Relaxed surfaces of Ir2Sr3O8 (P21/m)

Miller indices refer to the conventional cell with roughly a = 6.0 Å, b = 6.5 Å, c = 9.9 Å, beta = 90.5°. A slab's termination, or an adsorbate's site, needn't be the most stable one. Unless it was free, the lattice is the bulk crystal's, which may come from another functional.

A (101) slab (16 Ir, 64 O and 24 Sr atoms), relaxed in r2SCAN:
104
Lattice="6.497 0 0 0 11.6416 0 0 0 34.8171" pbc="T T F"
Sr 1.624 9.045 7.888
O 0.035 4.552 8.16
O 3.213 4.552 8.16
Sr 4.873 2.866 8.418
O 4.873 0.203 8.615
O 1.624 0.261 8.634
O 4.873 6.806 8.921
O 1.624 6.852 8.872
Sr 1.624 2.905 9.016
O 0.093 9.723 9.485
O 3.155 9.723 9.485
Ir 3.256 5.801 9.576
Ir 6.489 5.801 9.576
Ir 3.26 11.614 9.833
Ir 6.486 11.614 9.833
O 3.403 1.832 10.166
O 6.342 1.832 10.166
O 4.873 4.766 10.286
O 1.624 4.835 10.397
Sr 4.873 8.532 10.806
O 4.873 11.236 11.025
O 0.081 6.925 11.139
O 3.168 6.925 11.139
O 1.624 11.371 11.082
Sr 1.624 8.816 11.2
Sr 4.873 2.919 11.874
Sr 1.624 5.824 12.718
O 3.319 1.72 13.362
O 6.427 1.72 13.362
Sr 4.873 11.449 13.472
O 4.873 8.888 13.598
O 1.624 8.978 13.647
Sr 1.624 0.057 13.817
O 1.624 3.868 14.161
O 4.873 3.889 14.172
O 0.091 6.799 14.548
O 3.158 6.799 14.548
Ir 0 2.87 14.875
Ir 3.248 2.87 14.875
Ir 3.25 8.668 14.858
Ir 6.495 8.668 14.858
O 3.341 10.544 15.137
O 6.405 10.544 15.137
O 1.624 1.86 15.585
O 4.873 1.875 15.583
Sr 4.873 5.682 15.93
O 1.624 8.443 16.119
O 4.873 8.365 16.08
Sr 1.624 5.905 16.211
O 0.065 4.026 16.383
O 3.183 4.026 16.383
Sr 4.873 11.494 16.904
Sr 1.624 2.901 17.913
O 3.314 10.369 18.434
O 6.432 10.37 18.434
Sr 4.873 8.49 18.606
O 1.624 6.031 18.737
O 4.873 5.952 18.698
Sr 1.624 8.713 18.887
O 1.624 0.879 19.234
O 4.873 0.893 19.232
O 0.092 3.852 19.68
O 3.156 3.852 19.68
Ir 0 11.526 19.942
Ir 3.249 11.526 19.942
Ir 0.002 5.728 19.959
Ir 3.247 5.728 19.959
O 3.339 7.596 20.269
O 6.406 7.596 20.27
O 1.624 10.507 20.645
O 4.873 10.527 20.656
Sr 4.873 2.697 21
O 4.873 5.418 21.17
O 1.624 5.508 21.219
Sr 1.624 2.946 21.345
O 0.07 1.034 21.455
O 3.178 1.034 21.455
Sr 4.873 8.572 22.099
Sr 1.624 11.476 22.943
Sr 4.873 5.579 23.617
O 4.873 3.024 23.735
O 3.329 7.471 23.678
O 6.416 7.471 23.678
O 1.624 3.16 23.792
Sr 1.624 5.864 24.011
O 4.873 9.56 24.42
O 1.624 9.63 24.531
O 0.155 0.922 24.651
O 3.094 0.922 24.651
Ir 0.011 2.781 24.984
Ir 3.237 2.781 24.984
Ir 0.008 8.595 25.241
Ir 3.24 8.595 25.241
O 3.341 4.672 25.332
O 6.404 4.672 25.332
Sr 4.873 11.49 25.801
O 4.873 7.543 25.945
O 1.624 7.589 25.896
O 4.873 2.493 26.183
O 1.624 2.551 26.203
Sr 1.624 11.529 26.399
O 3.284 9.843 26.657
O 6.461 9.843 26.657
Sr 4.873 5.35 26.929

A (110) slab (24 Ir, 96 O and 36 Sr atoms), relaxed in r2SCAN with the first 76 atoms held:
156
Lattice="13.3318 0 0 1.8255 13.2536 0 0 0 30.1695" pbc="T T F"
Sr 9.544 1.729 12.067
Sr 3.791 8.356 12.067
O 7.131 2.098 12.327
O 1.378 8.725 12.327
O 5.318 6.496 12.439
O 12.897 13.123 12.439
O 1.991 6.098 12.635
O 9.57 12.725 12.635
O 7.981 5.433 12.697
O 2.228 12.059 12.697
Ir 6.087 0.615 12.901
Ir 12.753 0.615 12.901
Ir 6.999 7.242 12.901
Ir 13.665 7.242 12.901
O 11.771 2.424 13.105
O 6.017 9.051 13.105
O 4.429 1.759 13.167
O 12.008 8.385 13.167
O 1.102 1.361 13.363
O 8.681 7.988 13.363
O 12.621 5.759 13.475
O 6.868 12.386 13.475
Sr 10.208 6.128 13.735
Sr 4.455 12.755 13.735
Sr 3.74 5.685 14.245
Sr 11.318 12.312 14.245
Sr 7.744 3.204 14.372
Sr 1.991 9.831 14.372
O 9.579 1.576 14.498
O 3.825 8.203 14.498
O 5.481 3.985 14.603
O 13.06 10.612 14.603
O 6.176 1.283 14.829
O 13.755 7.91 14.829
O 12.225 0.676 14.884
O 6.472 7.303 14.884
Ir 4.504 2.426 15.085
Ir 11.17 2.426 15.085
Ir 5.416 9.052 15.085
Ir 12.082 9.052 15.085
O 2.831 3.568 15.341
O 10.114 4.175 15.285
O 10.409 10.195 15.341
O 4.361 10.802 15.285
O 3.526 0.866 15.566
O 11.105 7.493 15.566
O 12.761 3.275 15.672
O 7.007 9.902 15.672
Sr 1.263 1.647 15.797
Sr 8.842 8.274 15.797
Sr 12.846 5.793 15.925
Sr 7.093 12.42 15.925
Sr 6.378 5.35 16.435
Sr 13.956 11.977 16.435
O 3.965 5.719 16.694
O 11.544 12.345 16.694
O 7.905 3.49 16.806
O 2.152 10.117 16.806
O 4.578 3.093 17.002
O 12.157 9.719 17.002
O 10.568 2.427 17.064
O 4.815 9.054 17.064
Ir 2.921 4.236 17.268
Ir 9.586 4.236 17.268
Ir 3.833 10.863 17.268
Ir 10.499 10.863 17.268
O 1.263 5.38 17.535
O 8.604 6.045 17.473
O 8.841 12.006 17.535
O 2.851 12.672 17.473
O 11.268 4.982 17.731
O 5.515 11.609 17.731
O 1.876 2.753 17.843
O 9.455 9.38 17.843
Sr 12.795 3.122 18.102
Sr 7.042 9.749 18.102
Sr 7.159 4.384 7.659
O 4.849 5.237 7.995
O 5.291 2.717 8.105
O 8.65 2.587 8.225
O 11.307 1.833 8.675
Sr 0.412 2.951 8.721
Ir 3.832 3.762 8.651
O 2.07 4.879 8.751
O 9.169 5.23 8.837
Ir 10.231 3.397 8.863
O 2.764 2.244 9.002
O 11.843 4.36 9.018
Sr 6.829 1.901 9.833
O 14.8 11.234 9.786
Sr 12.931 12.857 9.869
Sr 1.257 8.778 9.96
O 7.02 4.471 10.143
Sr 5.363 6.214 10.077
O 2.967 7.11 10.184
O 8.764 0.321 10.275
O 11.108 10.954 10.331
O 3.635 4.422 10.495
O 9.654 3.731 10.691
Ir 8.582 5.41 10.746
Ir 1.979 5.507 10.654
O 3.843 10.321 10.716
Ir 9.653 12.006 10.845
O 13.614 6.648 10.936
O 7.56 7.159 10.941
O 8.568 10.478 10.862
Ir 2.821 11.949 10.87
O 13.318 0.515 10.963
O 1.001 3.893 10.995
O 7.853 13.126 11.012
O 10.207 6.274 11.305
O 4.467 12.811 11.326
Sr 12.102 4.599 11.408
Sr 10.082 8.707 11.419
Sr 6.346 11.089 11.406
Sr 2.603 2.103 11.455
Sr 13.983 9.375 18.714
Sr 10.24 0.389 18.764
Sr 6.504 2.771 18.75
Sr 4.484 6.878 18.761
O 13.944 11.92 18.843
O 6.379 5.204 18.865
O 9.026 4.319 19.228
O 2.972 4.83 19.234
O 2.253 7.585 19.175
O 3.268 10.963 19.206
O 10.558 11.606 19.157
O 8.018 1 19.308
Ir 8.759 12.726 19.325
Ir 2.258 12.783 19.299
Ir 8.004 6.069 19.424
O 12.743 1.157 19.454
Ir 1.275 5.971 19.516
O 6.931 7.747 19.478
O 12.95 7.055 19.675
O 5.477 0.524 19.838
O 7.822 11.157 19.894
O 13.619 4.368 19.986
O 9.565 7.007 20.026
Sr 11.223 5.264 20.093
Sr 1.997 2.7 20.209
Sr 9.757 9.577 20.336
Sr 5.48 11.875 20.301
O 1.786 0.244 20.383
O 4.743 7.119 21.151
O 13.821 9.235 21.167
O 7.416 6.25 21.332
Ir 6.355 8.083 21.305
O 1.184 6.599 21.419
Sr 2.841 8.528 21.448
Ir 12.754 7.716 21.518
O 5.278 9.646 21.496
O 7.936 8.892 21.943
O 11.295 8.761 22.065
O 11.737 6.241 22.174
Sr 9.426 7.094 22.51
